Relaxed structures: amorphous SiO2/HfO2 with an oxide layer of 75% Nb and 25% Sm

Each slab has the added oxide between SiO2 below and HfO2 above. Learned potentials melted, quenched and relaxed it. DFT then relaxed only its middle, for up to 12 steps.

A slab (Hf24Nb6O114Si24Sm2), relaxed in r2SCAN:
170
Lattice="10.5 0 0 0 10.5 0 0 0 30" pbc="T T F"
O 9.89 1.242 5.331
O 2.17 0.05 5.371
O 4.675 0.869 5.396
O 7.197 1.579 5.573
O 4.207 8.718 5.733
O 5.341 3.475 5.852
Si 0.76 0.581 6.024
Si 3.661 10.243 6.001
Si 5.706 1.906 6.116
O 4.379 6.017 6.11
O 2.787 3.875 6.213
Si 8.631 1.666 6.324
Si 4.265 4.461 6.565
Si 4.683 7.5 6.723
O 0.191 9.733 6.73
O 1.183 1.843 6.949
O 8.65 3.185 6.913
O 0.354 4.46 6.881
O 6.298 7.531 6.985
Si 1.56 3.396 7.16
O 8.454 5.859 7.288
Si 9.352 4.511 7.517
O 8.646 0.603 7.566
O 3.704 10.429 7.626
O 5.608 1.663 7.733
Si 7.62 7.162 7.872
O 8.622 8.437 7.869
Si 9.533 9.768 7.873
O 3.813 7.754 8.079
O 4.452 4.374 8.19
Si 4.726 0.668 8.656
O 2.054 3.38 8.706
O 9.582 4.357 9.113
O 1.446 7.917 9.06
O 10.159 9.852 9.347
Si 3.325 4.31 9.35
O 7.193 6.825 9.391
Si 2.955 7.433 9.388
O 5.872 10.43 9.533
O 2.866 5.838 9.709
O 3.551 0.942 9.832
Si 0.448 8.653 10.098
Si 8.787 3.972 10.505
O 7.142 4.107 10.51
O 3.567 8.469 10.509
O 4.274 3.758 10.557
O 9.916 7.508 10.571
Si 6.743 7.006 10.94
O 9.062 2.453 10.993
Si 6.194 10.097 11.099
O 5.53 5.98 11.242
O 6.401 8.534 11.205
O 1.322 9.376 11.231
Nb 3.11 10.236 11.215
Si 5.66 4.339 11.275
O 9.601 4.945 11.537
O 7.473 0.428 11.621
Si 9.498 6.534 11.789
O 7.915 6.731 12.024
O 4.853 10.395 11.991
Si 8.694 1.364 12.123
O 10.043 0.537 12.432
O 2.276 0.705 12.653
O 5.668 3.689 12.728
O 10.432 7.02 13.018
Si 0.832 0.528 13.416
O 8.222 2.046 13.536
O 1.731 4.26 13.492
Si 10.321 8.181 14.121
O 8.819 8.802 14.061
O 0.85 9.501 14.106
O 0.682 1.631 14.565
Sm 5.169 2.764 14.625
O 6.202 8.542 14.662
O 4.997 0.591 14.846
Si 8.562 2.55 15.035
Nb 1.246 3.581 14.986
Si 7.712 8.25 15.11
O 7.93 6.636 15.182
O 3.31 8.338 15.222
O 9.639 3.736 15.256
O 7.223 3.415 15.513
O 3.063 2.712 15.601
O 0.252 7.599 15.552
Nb 4.784 9.428 15.591
O 8.65 1.289 16.071
O 1.456 4.872 16.276
Nb 7.911 5.159 16.337
Hf 1.667 8.82 16.251
O 8.008 9.021 16.516
O 2.905 0.019 16.601
Nb 3.383 1.733 17.232
O 5.174 2.198 17.201
O 0.141 9.958 17.194
O 6.37 5.515 17.252
O 5.308 9.263 17.335
Nb 8.858 10.47 17.442
O 9.179 5.455 17.53
O 1.713 7.848 17.992
O 2.092 2.792 18.182
Sm 0.856 5.596 18.28
O 7.004 0.332 18.814
O 9.423 1.316 18.834
O 4.155 0.793 19.045
O 7.224 3.738 19.052
O 4.685 7.227 19.143
O 7.148 7.41 19.122
O 9.055 9.278 19.054
O 4.72 3.94 19.17
Hf 5.905 2.122 19.316
Hf 6.155 5.573 19.314
Hf 5.922 9.004 19.283
Hf 0.607 8.924 19.355
O 1.457 0.293 19.467
Hf 0.67 2.173 19.53
O 10.277 4.018 19.616
O 10.317 7.053 19.834
O 2.38 5.543 20.206
Hf 8.545 0.313 20.603
Hf 8.553 3.674 20.587
Hf 3.446 7.22 20.649
Hf 8.558 7.595 20.585
Hf 3.136 0.307 20.685
Hf 3.49 3.879 20.698
O 2.207 8.802 20.671
O 7.385 1.985 20.829
O 7.819 5.597 20.753
O 2.218 2.28 20.878
O 4.675 9.23 20.949
O 7.302 9.227 20.942
O 4.79 2.151 21.109
O 9.95 2.008 21.196
O 4.87 5.599 21.163
O 10.017 9.271 21.201
O 3.637 0.388 22.77
O 8.888 0.385 22.764
O 3.647 3.881 22.769
O 8.898 3.874 22.765
O 3.639 7.39 22.773
O 8.891 7.384 22.766
O 0.916 0.385 22.964
O 6.165 0.383 22.965
O 0.925 3.882 22.957
O 6.174 3.883 22.957
O 0.918 7.384 22.964
O 6.166 7.385 22.967
Hf 10.303 2.134 23.249
Hf 10.309 5.63 23.248
Hf 5.053 2.135 23.252
Hf 5.057 5.632 23.254
Hf 5.051 9.136 23.258
Hf 10.303 9.135 23.25
Hf 7.642 3.879 24.348
Hf 2.386 0.385 24.354
Hf 7.638 0.383 24.35
Hf 2.39 3.882 24.352
Hf 2.389 7.384 24.355
Hf 7.641 7.382 24.351
O 3.681 2.135 24.727
O 8.931 2.129 24.723
O 3.685 5.633 24.722
O 8.936 5.629 24.716
O 3.68 9.14 24.73
O 8.932 9.134 24.721
O 1.239 2.138 24.779
O 6.491 2.136 24.778
O 1.245 5.632 24.777
O 6.497 5.63 24.778
O 1.239 9.135 24.777
O 6.492 9.133 24.78

A slab (Hf24Nb6O114Si24Sm2), relaxed in r2SCAN:
170
Lattice="10.5 0 0 0 10.5 0 0 0 30" pbc="T T F"
O 2.688 8.373 5.321
O 8.114 7.74 5.418
O 5.634 8.903 5.361
O 0.233 7.231 5.642
O 8.917 5.226 5.653
O 9.83 2.774 5.865
O 2.514 5.866 5.991
Si 4.132 8.754 6.023
O 1.936 1.716 6.141
O 7.098 3.295 6.069
Si 9.237 6.753 6.081
Si 1.753 7.309 6.168
Si 7.04 8.724 6.165
O 4.581 2.198 6.331
O 4.945 4.82 6.311
Si 8.638 3.799 6.366
O 7.721 10.191 6.384
O 3.812 10.216 6.631
O 10.269 0.332 6.737
Si 0.407 1.832 6.693
Si 5.612 3.394 6.735
Si 3.354 1.25 6.842
Si 3.883 5.871 6.886
O 4.424 7.41 6.911
Si 8.854 0.055 7.497
O 9.16 6.843 7.704
O 6.888 8.104 7.686
O 1.863 7.658 7.788
O 8.757 3.938 7.993
O 0.353 2.418 8.231
O 8.46 1.379 8.347
O 5.71 3.415 8.339
O 3.043 1.366 8.411
O 3.432 5.638 8.441
O 9.001 9.326 8.541
Si 8.254 7.881 8.558
Si 9.342 2.672 8.824
Si 2.546 6.866 9.066
O 1.228 6.226 9.762
O 6.449 1.323 9.877
Si 2.892 1.907 9.938
Si 5.773 2.816 9.866
O 7.84 7.462 10.064
O 3.316 7.714 10.194
O 4.235 2.693 10.349
O 1.71 2.954 10.346
O 9.515 2.91 10.394
O 2.819 0.553 10.842
Si 6.697 0.309 11.136
O 6.476 3.604 11.127
O 7.988 9.829 11.067
Si 0.378 3.341 11.185
Si 0.564 6.422 11.217
O 5.305 9.965 11.244
O 10.003 7.647 11.257
Si 8.442 8.24 11.396
O 0.146 4.892 11.622
Si 3.168 7.537 11.817
Si 3.86 10.349 11.869
O 1.747 6.887 12.221
O 6.783 1.297 12.437
O 4.344 6.601 12.373
O 0.475 2.4 12.5
O 3.202 9.009 12.466
O 8.135 8.06 12.944
Nb 6.293 3.042 13.026
O 4.071 0.859 13.091
O 4.705 4.15 13.213
Si 4.381 5.664 13.702
Nb 0.896 1.785 14.209
O 7.672 3.364 14.202
O 0.42 0.067 14.311
Si 4.106 1.376 14.62
O 3.053 5.946 14.588
O 5.709 6.092 14.559
O 5.525 2.147 14.72
O 2.688 2.22 14.677
Sm 9.235 8.929 14.713
O 7.959 0.419 14.97
O 10.236 2.862 15.177
O 4.003 0.205 15.711
Nb 7.849 1.981 15.757
O 0.326 7.303 15.789
O 8.104 7.209 15.934
Hf 2.25 6.761 16.223
Nb 6.17 6.952 16.16
O 6.053 8.856 16.271
O 4.241 7.288 16.601
O 1.766 5.029 17.042
O 9.325 9.263 17.013
Nb 4.308 9.352 17.006
O 9.361 1.526 17.063
Hf 0.47 3.426 17.06
O 9.503 5.057 17.104
O 6.78 1.866 17.223
O 2.425 8.76 17.23
Nb 9.516 6.85 17.272
O 1.626 1.959 17.408
O 6.326 5.813 17.578
Si 9.429 0.092 17.88
O 4.936 10.009 18.544
O 0.462 7.197 18.557
O 0.221 0.02 18.889
O 8.403 6.787 18.986
O 8.26 0.215 19.052
O 0.32 3.459 19.078
O 2.987 3.387 19.304
O 5.749 3.524 19.285
O 8.229 3.497 19.252
O 3.064 7.192 19.254
Hf 1.728 8.773 19.333
O 2.7 0.038 19.408
Hf 6.949 1.882 19.371
Hf 6.993 5.159 19.403
Sm 1.768 5.315 19.448
Hf 1.693 1.786 19.476
O 5.442 1.503 20.641
O 5.481 5.593 20.583
O 0.181 8.712 20.695
Hf 4.265 10.368 20.748
Hf 4.29 3.468 20.752
Hf 9.569 3.523 20.782
Hf 9.394 7.095 20.783
Hf 9.44 10.446 20.806
O 0.166 1.707 20.902
O 0.061 5.37 20.878
Hf 4.282 7.143 20.873
O 5.382 8.745 20.855
O 8.119 1.748 21.18
O 8.086 5.276 21.207
O 2.803 8.765 21.236
O 2.962 1.808 21.257
O 3.055 5.215 21.286
O 8.257 8.783 21.28
O 4.062 0.009 22.896
O 9.311 0.011 22.895
O 4.057 3.519 22.893
O 9.308 3.511 22.895
O 4.063 7.011 22.893
O 9.312 7.014 22.892
O 1.536 0.013 23.09
O 6.786 0.011 23.087
O 1.532 3.512 23.09
O 6.782 3.513 23.089
O 1.538 7.014 23.085
O 6.787 7.014 23.092
Hf 2.648 1.763 23.38
Hf 7.9 1.763 23.379
Hf 2.651 5.263 23.377
Hf 7.899 5.263 23.378
Hf 2.655 8.764 23.379
Hf 7.904 8.763 23.38
Hf 0.066 0.01 24.479
Hf 5.319 0.011 24.477
Hf 0.062 3.511 24.479
Hf 5.312 3.513 24.477
Hf 0.069 7.012 24.474
Hf 5.316 7.012 24.479
O 4.022 1.768 24.848
O 9.272 5.266 24.849
O 1.212 1.761 24.906
O 6.462 1.761 24.902
O 9.271 1.763 24.852
O 1.213 5.263 24.9
O 4.019 5.266 24.854
O 6.461 5.261 24.903
O 1.219 8.761 24.902
O 4.027 8.762 24.853
O 6.468 8.764 24.904
O 9.278 8.764 24.852

A slab (Hf24Nb6O114Si24Sm2), relaxed in r2SCAN:
170
Lattice="10.5 0 0 0 10.5 0 0 0 30" pbc="T T F"
O 8.064 9.692 5.312
O 6.904 7.275 5.553
O 8.141 2.042 5.753
O 1.685 6.778 5.823
O 9.667 7.594 5.828
O 1.143 9.414 5.817
O 4.306 6.373 5.95
Si 8.178 8.204 6.017
O 1.596 1.596 6.131
O 2.412 4.269 6.191
Si 8.206 0.493 6.307
Si 0.683 7.931 6.351
O 10.346 3.455 6.506
Si 2.838 5.842 6.477
Si 5.647 7.048 6.606
Si 0.858 0.258 6.699
O 9.749 0.4 6.821
Si 1.409 3.101 6.764
Si 8.802 3.103 6.83
O 8.108 4.556 7.005
O 5.395 8.51 7.335
O 6.993 0.261 7.402
O 7.948 8.412 7.638
O 6.148 6.028 7.754
O 0.767 7.976 7.981
O 2.857 6.079 8.071
Si 6.639 9.309 8.07
O 8.52 2.298 8.227
O 1.36 10.481 8.222
Si 7.375 5.182 8.322
O 1.627 2.932 8.351
Si 0.899 9.18 9.072
O 6.852 3.969 9.256
O 8.298 6.025 9.341
Si 7.774 2.707 9.577
Si 3.237 5.72 9.612
O 6.354 9.286 9.638
Si 2.007 3.02 9.916
O 3.195 4.124 9.934
O 4.762 6.136 9.968
O 6.971 1.436 10.131
O 10.164 9.18 10.123
O 2.219 9.343 10.127
O 2.446 1.582 10.533
O 8.859 3.122 10.668
O 2.311 6.55 10.678
O 0.836 3.704 10.802
Si 8.122 6.211 10.955
O 7.918 7.816 11.145
Si 6.597 8.757 11.142
Si 2.357 0.076 11.202
Si 5.266 6.269 11.5
O 8.985 0.44 11.629
Si 7.456 0.982 11.597
Si 9.924 3.933 11.555
O 9.396 5.481 11.629
O 6.737 5.597 11.608
Si 10.07 9.752 11.672
O 5.407 7.878 11.778
O 6.681 10.086 12.06
O 0.966 10.478 12.054
Si 2.565 6.57 12.308
O 3.571 10.428 12.298
O 4.065 5.789 12.488
O 7.138 2.027 12.726
O 9.689 8.627 12.787
O 10.018 3.223 12.981
O 2.774 8.008 13.031
O 1.5 5.704 13.078
Nb 3.639 9.462 13.997
Sm 2.349 4.1 14.241
Sm 7.119 0.691 14.427
Si 9.356 8.368 14.379
O 4.476 3.438 14.471
Si 9.785 3.132 14.601
O 7.889 8.986 14.793
O 5.316 9.653 14.821
O 2.487 0.04 14.912
O 9.53 6.905 14.992
O 10.448 9.42 15.023
O 8.757 4.334 15.054
O 9.046 1.794 15.217
O 0.761 3.105 15.214
O 5.299 6.016 15.689
O 6.572 2.419 15.803
O 3.045 8.267 15.758
Nb 5.49 3.95 15.863
O 2.666 5.427 16.087
Nb 1.304 9.51 16.253
Hf 8.855 5.725 16.54
Nb 3.829 6.685 16.594
Nb 6.886 9.013 16.651
O 7.493 0.25 16.802
O 7.768 7.425 16.944
Hf 8.253 2.53 17.038
O 7.165 4.518 17.134
O 0.776 7.992 17.187
O 0.765 0.437 17.281
O 5.176 8.387 17.33
O 4.616 3.622 17.432
O 9.769 3.977 17.365
O 4.255 6.228 18.503
O 9.597 6.138 18.642
O 9.406 1.824 18.668
O 6.993 2.543 18.781
O 7.077 9.15 18.797
O 1.616 5.886 18.918
O 1.498 2.451 19.045
Hf 0.393 4.238 18.991
Hf 5.891 4.195 18.982
O 9.793 9.486 19.007
O 1.834 9.511 19.06
O 6.834 5.968 19.171
Hf 0.43 7.728 19.206
Hf 5.774 7.663 19.205
Nb 0.385 0.611 19.267
O 4.087 0.836 20.137
O 4.204 4.103 20.165
Hf 8.194 2.272 20.429
Hf 2.98 2.469 20.45
O 9.471 4.129 20.373
Hf 2.999 5.947 20.352
O 4.216 7.925 20.416
Hf 8.276 9.465 20.437
Hf 8.393 5.941 20.457
Hf 3.143 9.656 20.519
O 9.473 7.655 20.682
O 9.603 0.686 20.782
O 1.652 0.72 20.92
O 7.061 0.651 20.927
O 6.957 4.089 20.88
O 1.751 4.275 20.902
O 1.716 7.593 20.869
O 6.957 7.75 20.946
O 2.868 2.444 22.552
O 8.124 2.441 22.561
O 2.873 5.94 22.552
O 8.124 5.934 22.557
O 2.868 9.438 22.552
O 8.118 9.444 22.559
O 5.594 2.44 22.746
O 0.345 5.944 22.749
O 0.338 9.441 22.744
O 0.344 2.444 22.756
O 5.596 5.94 22.754
O 5.592 9.443 22.754
Hf 1.454 0.691 23.032
Hf 6.709 0.693 23.043
Hf 1.459 4.195 23.038
Hf 6.711 4.19 23.04
Hf 1.458 7.694 23.034
Hf 6.707 7.692 23.04
Hf 4.121 2.44 24.136
Hf 9.372 2.442 24.147
Hf 4.12 5.939 24.14
Hf 9.374 5.941 24.142
Hf 4.118 9.44 24.139
Hf 9.372 9.44 24.141
O 2.821 0.691 24.505
O 8.075 0.695 24.52
O 2.823 4.196 24.515
O 8.075 4.19 24.518
O 2.825 7.692 24.509
O 8.077 7.69 24.51
O 0.016 0.686 24.56
O 5.263 0.695 24.564
O 0.018 4.196 24.565
O 5.265 4.186 24.559
O 0.019 7.693 24.562
O 5.266 7.69 24.565

A slab (Hf24Nb6O114Si24Sm2), relaxed in r2SCAN:
170
Lattice="10.5 0 0 0 10.5 0 0 0 30" pbc="T T F"
O 3.106 8.949 5.38
O 0.48 10.253 5.409
O 5.95 8.423 5.531
O 4.925 0.256 5.86
O 8.492 9.428 5.967
O 8.967 1.576 6.109
Si 4.584 9.181 6.057
Si 1.683 9.349 6.103
O 7.892 6.78 6.206
Si 9.61 0.079 6.287
Si 7.364 8.308 6.375
O 0.907 7.991 6.496
O 6.48 2.259 6.623
O 8.209 4.13 6.799
O 10.202 5.732 6.918
Si 8.014 2.541 7.031
Si 5.309 1.259 7.064
Si 8.597 5.654 7.15
O 3.987 2.076 7.433
O 2.145 10.183 7.415
Si 0.682 6.831 7.574
O 4.511 8.769 7.652
O 10.131 0.107 7.844
O 2.105 6.207 7.946
O 7.072 8.589 7.958
O 5.833 0.377 8.327
Si 1.116 0.447 8.408
O 1.533 2.036 8.393
O 8.243 2.182 8.603
Si 3.064 2.583 8.631
Si 5.747 9.278 8.597
O 3.358 4.165 8.698
O 8.265 6.064 8.699
O 0.012 7.313 8.979
Si 2.675 5.5 9.266
Si 9.123 6.95 9.756
O 1.272 10.341 9.909
O 3.515 1.81 9.975
Si 7.876 1.796 10.123
O 1.342 4.964 10.095
O 5.913 9.067 10.206
O 3.487 6.396 10.341
O 7.97 0.223 10.417
O 8.368 8.188 10.37
O 6.457 2.372 10.622
O 9.063 2.533 10.976
O 9.594 6.055 11.024
Si 7.383 9.315 11.002
O 1.189 2.401 11.091
Si 2.745 2.097 11.367
Si 0.528 5.459 11.397
O 2.638 8.638 11.383
Si 1.729 9.955 11.407
Si 2.951 7.097 11.729
Si 10.332 2.679 11.888
O 2.64 0.641 12.12
O 3.627 3.224 12.069
O 1.525 6.445 12.194
Hf 5.535 2.499 12.337
O 0.082 4.227 12.409
O 0.456 9.901 12.398
O 7.435 9.273 12.589
O 5.027 0.725 12.901
O 4.027 6.889 12.916
O 10.273 1.861 13.296
O 7.089 3.063 13.35
Si 0.107 0.263 13.746
O 3.543 9.043 14.235
Si 4.487 7.705 14.261
Nb 3.867 0.401 14.409
O 6.022 8.048 14.381
O 9.337 10.107 14.42
O 4.162 2.585 14.493
O 5.651 4.88 14.46
Nb 7.768 8.909 14.64
O 1.402 0.472 14.724
Si 6.975 3.897 14.744
O 2.21 4.692 14.667
Sm 0.006 4.014 14.846
O 8.366 4.676 14.969
Nb 3.917 4.323 15.123
O 8.61 7.35 15.261
O 5.332 0.268 15.427
O 4.119 6.797 15.603
O 6.568 2.829 15.896
O 7.395 9.605 16.24
O 3.225 1.115 16.303
O 0.066 2.521 16.491
O 10.261 5.205 16.737
Hf 1.309 1.006 16.794
Hf 5.12 1.838 16.792
Nb 8.586 6.151 16.825
O 3.999 3.711 16.905
O 7.074 5.216 17.177
Si 4.17 7.291 17.206
O 0.292 9.803 17.236
O 3.58 8.818 17.294
O 3.234 6.232 17.932
O 5.574 7.399 18.021
O 8.622 7.567 18.098
O 1.826 2.721 18.303
Hf 10.419 3.718 18.327
O 4.978 0.259 18.505
O 5.807 2.53 18.506
O 8.609 2.677 18.542
Sm 6.953 9.281 18.513
O 1.814 0.337 18.799
Hf 3.277 4.369 18.808
O 8.924 5.166 18.872
Hf 7.089 4.089 19.026
O 1.364 5.062 19.043
O 8.899 10.431 18.977
O 5.226 4.928 19.145
Nb 0.119 9.577 19.1
Nb 3.447 9.563 19.087
O 1.862 8.402 19.295
Hf 8.695 1.557 20.25
O 0.006 2.734 20.21
Hf 5.377 6.651 20.184
Hf 8.706 6.708 20.219
O 10.221 8.052 20.191
O 4.302 8.407 20.164
Hf 5.346 1.587 20.277
Hf 1.816 1.797 20.291
O 3.564 2.873 20.265
Hf 1.537 6.629 20.293
O 7.029 7.872 20.263
O 6.9 0.263 20.628
O 7.047 2.777 20.639
O 0.168 0.256 20.715
O 3.489 0.345 20.716
O 7.071 5.425 20.719
O 3.377 5.739 20.681
O 10.408 5.653 20.905
O 1.737 1.457 22.394
O 5.238 1.457 22.397
O 8.738 1.458 22.397
O 1.739 6.709 22.403
O 5.238 6.705 22.4
O 8.742 6.709 22.4
O 1.742 4.182 22.592
O 5.24 4.178 22.594
O 8.741 4.182 22.597
O 1.741 9.43 22.595
O 5.242 9.428 22.592
O 8.74 9.43 22.594
Hf 3.492 0.043 22.877
Hf 6.992 0.045 22.881
Hf 10.49 0.045 22.878
Hf 3.491 5.295 22.883
Hf 6.991 5.294 22.882
Hf 10.491 5.297 22.885
Hf 1.741 2.707 23.98
Hf 5.24 2.706 23.983
Hf 8.741 2.707 23.983
Hf 1.74 7.959 23.988
Hf 5.24 7.957 23.984
Hf 8.74 7.958 23.985
O 3.49 1.411 24.348
O 6.991 1.411 24.355
O 10.49 1.412 24.35
O 3.49 3.853 24.408
O 6.989 3.852 24.409
O 10.493 3.852 24.407
O 3.492 6.662 24.356
O 6.991 6.662 24.353
O 10.489 6.663 24.358
O 3.492 9.104 24.408
O 6.989 9.103 24.408
O 10.49 9.105 24.407

A slab (Hf24Nb6O114Si24Sm2), relaxed in r2SCAN:
170
Lattice="10.5 0 0 0 10.5 0 0 0 29" pbc="T T F"
O 5.563 3.87 5.014
O 8.309 4.967 5.028
O 2.836 3.386 5.248
O 0.028 6.51 5.287
O 0.514 9.245 5.403
O 0.252 3.848 5.511
O 1.137 1.319 5.706
Si 7.028 4.199 5.716
Si 9.777 5.136 5.75
O 6.629 0.207 5.908
O 9.182 0.542 5.927
O 7.637 2.713 5.924
Si 4.324 3.213 5.89
O 4.456 1.588 6.019
Si 1.472 2.885 5.985
Si 0.607 7.782 6.118
O 4.326 9.26 6.067
Si 0.201 0.11 6.239
Si 7.81 1.194 6.424
O 2.194 7.564 6.436
Si 5.103 0.162 6.46
O 6.644 5.121 7.011
Si 3.623 8.075 7.007
O 4.559 6.758 7.22
O 4.365 4.037 7.313
O 9.522 5.233 7.337
O 10.154 7.907 7.441
O 1.792 2.909 7.576
Si 5.218 5.362 7.779
O 0.399 10.289 7.86
O 7.838 1.337 8.026
O 5.194 0.178 8.068
O 3.38 8.829 8.432
Si 10.381 8.952 8.673
Si 9.302 4.819 8.849
O 7.944 3.959 8.929
O 8.92 9.488 9.145
Si 1.348 2.983 9.152
O 0.048 3.91 9.246
Si 4.564 9.67 9.183
Si 7.659 2.404 9.251
O 5.447 5.326 9.378
O 6.126 2.354 9.822
O 9.32 6.106 9.829
O 0.559 8.132 9.907
O 5.531 8.552 9.864
O 0.87 1.642 9.972
O 2.511 3.714 10.021
O 4.316 0.274 10.341
O 8.761 2.089 10.374
Si 8.406 9.872 10.62
O 6.993 0.187 10.684
Si 10.496 6.803 10.706
Si 5.651 1.121 10.768
Si 5.23 5.498 10.973
O 1.15 5.746 11.026
Si 10.141 1.578 11.073
O 3.666 5.785 11.179
O 7.917 8.453 11.207
Si 2.409 4.778 11.253
Si 6.319 8.245 11.262
O 9.678 0.018 11.408
O 6.135 6.686 11.541
O 5.625 4.354 12.078
O 5.253 1.604 12.233
O 9.912 7.188 12.164
O 10.392 2.396 12.412
O 5.816 9.049 12.577
O 2.415 4.004 12.674
Si 6.172 4.389 13.603
O 7.345 0.926 13.698
Si 5.827 1.493 13.729
O 7.781 4.496 13.727
Nb 9.931 7.866 13.893
O 1.113 8.588 13.892
O 2.383 1.354 14.073
Sm 9.041 2.574 14.141
O 8.335 8.87 14.089
O 5.699 2.992 14.308
Nb 2.277 3.108 14.373
Nb 6.399 9.383 14.383
O 5.081 0.322 14.599
O 5.817 5.55 14.727
O 2.987 5.793 14.712
O 10.068 0.59 14.918
O 9.616 6.39 14.935
O 5.452 8.012 15.071
O 0.631 3.216 15.309
Sm 1.86 10.028 15.318
Hf 7.849 5.641 15.667
Nb 4.194 6.486 15.723
O 3.442 3.249 15.8
O 7.67 1.754 16.234
O 8.875 3.947 16.179
O 7.235 9.735 16.235
O 3.232 8.132 16.3
O 10.388 8.944 16.265
Nb 9.013 10.439 16.267
O 7.589 7.242 16.738
Hf 0.197 3.165 17.343
O 4.3 5.361 17.292
O 6.832 4.851 17.415
O 9.771 1.215 17.519
Nb 7.416 2.988 17.574
O 1.892 2.039 17.653
Hf 3.495 3.357 17.831
O 1.647 4.54 17.815
O 1.917 9.954 17.783
O 5.292 10.056 17.941
O 5.466 2.67 17.983
Hf 6.96 8.557 18.144
Hf 0.334 8.528 18.223
Hf 3.649 8.809 18.215
O 8.9 9.465 18.188
O 9.059 3.66 18.531
O 5.132 7.508 18.532
O 10.249 6.684 18.633
O 2.143 7.583 18.918
O 7.407 1.705 19.122
Hf 5.64 5.619 19.097
O 7.378 6.898 19.348
Hf 1.913 0.844 19.419
Hf 5.458 0.889 19.419
Hf 1.758 5.707 19.438
Hf 9.106 0.637 19.51
O 3.633 1.947 19.479
Hf 8.84 5.461 19.516
O 3.672 4.782 19.701
O 0.207 1.811 19.765
O 0.25 9.713 19.89
O 7.058 9.836 19.919
O 3.601 9.913 19.932
O 7.058 4.437 19.977
O 0.192 4.676 20.081
O 1.903 0.508 21.569
O 5.408 0.505 21.568
O 8.907 0.509 21.57
O 1.912 5.758 21.582
O 5.411 5.757 21.582
O 8.914 5.763 21.589
O 1.907 3.231 21.774
O 5.41 3.23 21.771
O 8.91 3.235 21.777
O 1.912 8.478 21.766
O 5.41 8.476 21.767
O 8.911 8.481 21.775
Hf 3.661 9.595 22.049
Hf 0.16 4.349 22.07
Hf 3.66 4.346 22.063
Hf 7.16 4.349 22.068
Hf 0.162 9.597 22.051
Hf 7.159 9.594 22.053
Hf 1.907 1.756 23.157
Hf 5.408 1.756 23.156
Hf 8.907 1.756 23.158
Hf 1.913 7.012 23.164
Hf 5.411 7.01 23.165
Hf 8.913 7.013 23.171
O 0.155 0.462 23.526
O 3.658 0.463 23.52
O 7.157 0.462 23.525
O 0.168 5.716 23.546
O 3.663 5.715 23.537
O 7.161 5.715 23.543
O 0.158 2.903 23.592
O 3.658 2.904 23.586
O 7.157 2.904 23.59
O 0.165 8.159 23.585
O 3.661 8.16 23.585
O 7.159 8.158 23.586
